Relaxed point defects in InS (Pnnm)

Each is one defect in a periodic cell, named by the atoms that it adds and removes. Nearby atoms may have rearranged, and its site needn't be the most stable one. Unless it was free, the lattice is the bulk crystal's, which may come from another functional.

Mg in place of one In atom (In23MgS24, charge +1), loosely relaxed in r2SCAN:
48
Lattice="9.4056 0 3.9635 4.7028 10.6599 0 0 0 11.8906" pbc="T T T"
S 7.197 9.001 1.942
S 2.247 1.66 2.081
In 3.014 4.059 2.059
In 6.569 6.581 2.052
In 13 8.654 3.933
In 8.749 9.454 3.931
In 0.613 1.278 3.986
In 5.319 1.275 3.998
S 4.57 3.681 4.008
S 9.161 3.795 3.971
S 4.932 6.99 3.951
S 9.657 7.087 3.956
In 4.201 9.385 3.994
In 6.474 6.572 5.941
S 7.221 8.981 5.922
S 6.925 1.623 5.959
S 2.182 1.686 5.971
In 7.618 4.037 5.955
In 2.955 4.072 5.954
In 11.019 6.478 6.032
S 11.876 8.936 6.039
In 4.217 9.382 7.849
In 0.617 1.28 7.947
In 5.323 1.268 7.932
S 9.206 3.647 7.912
S 4.569 3.679 7.891
S 4.936 6.986 7.933
In 8.761 9.437 7.917
S 9.531 7.015 7.988
In 6.606 6.589 9.806
S 2.24 1.652 9.873
S 6.869 1.659 9.933
In 3.023 4.049 9.851
In 7.666 4.03 9.898
In 11.176 6.603 9.908
S 7.169 9.026 9.889
S 11.978 8.978 9.884
S 9.543 7.011 11.839
In 5.326 1.242 11.922
Mg 1.077 1.873 11.926
S 4.477 3.617 11.902
S 9.19 3.645 11.895
S 5.053 6.788 11.869
In 8.76 9.419 11.856
S 11.887 8.926 13.715
In 11.038 6.473 13.782
S 6.893 1.628 13.91
In 7.633 4.021 13.871

Mg in place of one In atom (In47MgS48, charge -1), relaxed in r2SCAN:
96
Lattice="9.4056 -10.6599 0 9.4056 10.6599 0 9.4056 0 11.8906" pbc="T T T"
Mg 10.155 -9.198 0.004
S 9.22 -6.95 0
S 4.914 -3.665 0
S 14.302 -3.686 0.002
S 9.62 -3.643 0.003
In 4.119 -1.264 0
In 8.832 -1.255 -0.001
In 13.559 -1.275 -0.001
In 5.276 1.285 0.003
In 9.998 1.285 0.004
In 14.725 1.272 0.004
S 4.516 3.69 0.001
S 9.21 3.678 -0.001
S 13.923 3.673 0
S 9.58 7.008 0.001
S 11.604 -8.999 1.99
In 7.674 -6.592 1.962
In 12.352 -6.614 2.003
In 6.485 -4.057 1.985
In 11.196 -4.057 1.98
In 15.892 -4.042 1.985
S 11.974 -1.651 1.981
S 16.638 -1.661 1.979
S 7.259 -1.647 1.984
S 6.859 1.657 1.986
S 11.574 1.657 1.987
S 16.284 1.663 1.989
In 7.635 4.062 1.985
In 12.344 4.068 1.978
In 11.148 6.605 1.953
S 11.973 8.998 1.989
In 18.21 -1.261 3.927
In 19.427 1.267 3.929
S 13.947 -6.966 3.984
S 9.619 -3.67 3.967
S 14.306 -3.689 3.977
In 8.832 -1.271 3.969
In 13.557 -1.278 3.958
In 5.281 1.282 3.969
In 10.002 1.274 3.973
In 14.704 1.277 3.958
S 9.22 3.675 3.966
S 13.917 3.678 3.961
S 18.633 3.674 3.962
S 9.609 6.996 3.964
S 14.32 6.983 3.971
In 13.543 9.385 3.964
In 12.347 -6.599 5.947
In 15.894 -4.056 5.949
S 7.257 -1.651 5.949
S 16.663 -1.651 5.939
S 11.969 -1.646 5.939
S 21.375 -1.646 5.949
S 16.271 1.654 5.949
S 20.977 1.658 5.945
In 12.346 4.061 5.943
In 17.056 4.053 5.938
In 11.189 6.613 5.939
In 15.894 6.602 5.949
In 17.056 -6.605 5.953
In 11.189 -4.047 5.956
S 6.867 1.655 5.952
S 11.571 1.658 5.955
In 14.704 -9.383 7.941
S 13.917 -6.982 7.929
S 18.631 -6.987 7.929
S 9.611 -3.664 7.93
S 14.319 -3.677 7.927
S 19.026 -3.67 7.93
In 13.545 -1.275 7.923
In 18.238 -1.271 7.918
In 22.963 -1.277 7.931
In 14.687 1.283 7.932
In 19.407 1.275 7.927
S 13.946 3.695 7.905
S 18.625 3.675 7.926
S 14.304 6.972 7.919
In 8.802 -1.262 7.963
In 10.02 1.266 7.97
S 16.283 -8.995 9.911
In 17.08 -6.591 9.93
In 15.893 -4.057 9.909
In 20.601 -4.057 9.916
S 11.975 -1.662 9.9
S 16.666 -1.646 9.905
S 21.38 -1.65 9.907
S 11.603 1.66 9.908
S 16.267 1.657 9.913
S 20.979 1.659 9.911
In 12.352 4.045 9.889
In 17.038 4.063 9.906
In 21.75 4.069 9.913
In 15.892 6.619 9.91
In 20.555 6.605 9.942
S 16.636 9 9.91
In 18.343 9.552 11.889

Mg in place of one In atom (In47MgS48, atomic moments summing to 0.5 μB), relaxed in r2SCAN:
96
Lattice="9.4056 -10.6599 0 9.4056 10.6599 0 9.4056 0 11.8906" pbc="T T T"
Mg 10.171 -9.081 0.007
S 9.179 -6.911 0.008
S 9.617 -3.654 -0.001
In 4.109 -1.28 -0.001
In 8.819 -1.273 0
In 13.522 -1.275 -0.001
In 5.275 1.269 0.005
In 9.995 1.261 0.004
In 14.711 1.265 0.006
S 4.493 3.668 0.006
S 9.198 3.654 0.004
S 13.917 3.666 0.004
S 11.552 -9.03 1.995
In 7.639 -6.594 1.979
In 12.33 -6.629 2.004
In 6.469 -4.056 1.983
In 11.179 -4.072 1.979
In 15.877 -4.072 1.988
S 11.957 -1.661 1.981
S 16.669 -1.653 1.991
S 7.241 -1.648 1.98
S 6.852 1.638 1.986
S 11.567 1.636 1.987
S 16.289 1.646 1.981
In 7.629 4.039 1.987
In 12.347 4.036 1.989
In 11.2 6.583 2.002
S 11.921 9.005 1.97
S 13.924 -6.979 3.978
S 9.606 -3.685 3.961
S 14.313 -3.676 3.966
In 8.825 -1.282 3.952
In 13.523 -1.273 3.962
In 18.251 -1.278 3.986
In 5.279 1.273 3.971
In 9.99 1.268 3.971
In 14.71 1.267 3.962
In 19.396 1.278 3.965
S 9.205 3.671 3.967
S 13.923 3.669 3.965
S 18.607 3.677 3.971
S 9.61 6.972 3.968
S 14.293 6.988 3.96
In 13.506 9.389 3.956
In 17.036 -6.611 5.95
In 11.184 -4.063 5.937
S 7.251 -1.656 5.935
S 11.946 -1.652 5.941
S 21.348 -1.651 5.945
S 6.867 1.638 5.946
In 12.341 4.049 5.943
In 17.031 4.048 5.948
In 15.877 6.6 5.936
In 12.347 -6.611 5.956
In 15.883 -4.06 5.953
S 16.658 -1.654 5.952
S 11.564 1.645 5.951
S 16.268 1.639 5.955
S 20.971 1.647 5.95
In 11.181 6.596 5.954
In 14.713 -9.397 7.938
S 13.927 -6.995 7.934
S 18.609 -6.985 7.929
S 9.611 -3.691 7.92
S 14.297 -3.676 7.928
S 19.009 -3.685 7.93
In 8.847 -1.28 7.897
In 13.511 -1.274 7.93
In 18.231 -1.282 7.936
In 22.925 -1.274 7.925
In 9.992 1.276 7.94
In 14.682 1.273 7.932
In 19.395 1.269 7.929
S 13.918 3.68 7.923
S 18.606 3.671 7.932
S 14.306 6.982 7.921
S 16.29 -9.018 9.92
In 17.048 -6.598 9.922
In 15.878 -4.059 9.907
In 20.586 -4.073 9.912
S 11.926 -1.658 9.916
S 16.648 -1.651 9.911
S 21.361 -1.66 9.909
S 11.554 1.627 9.909
S 16.258 1.639 9.914
S 20.973 1.636 9.912
In 12.328 4.028 9.899
In 17.034 4.039 9.911
In 21.756 4.035 9.908
In 15.873 6.587 9.898
In 20.609 6.581 9.883
S 16.67 9.003 9.893
S 14.298 -3.682 11.888
S 23.724 -3.677 11.889
S 19.034 6.877 11.886
In 18.225 9.239 11.886
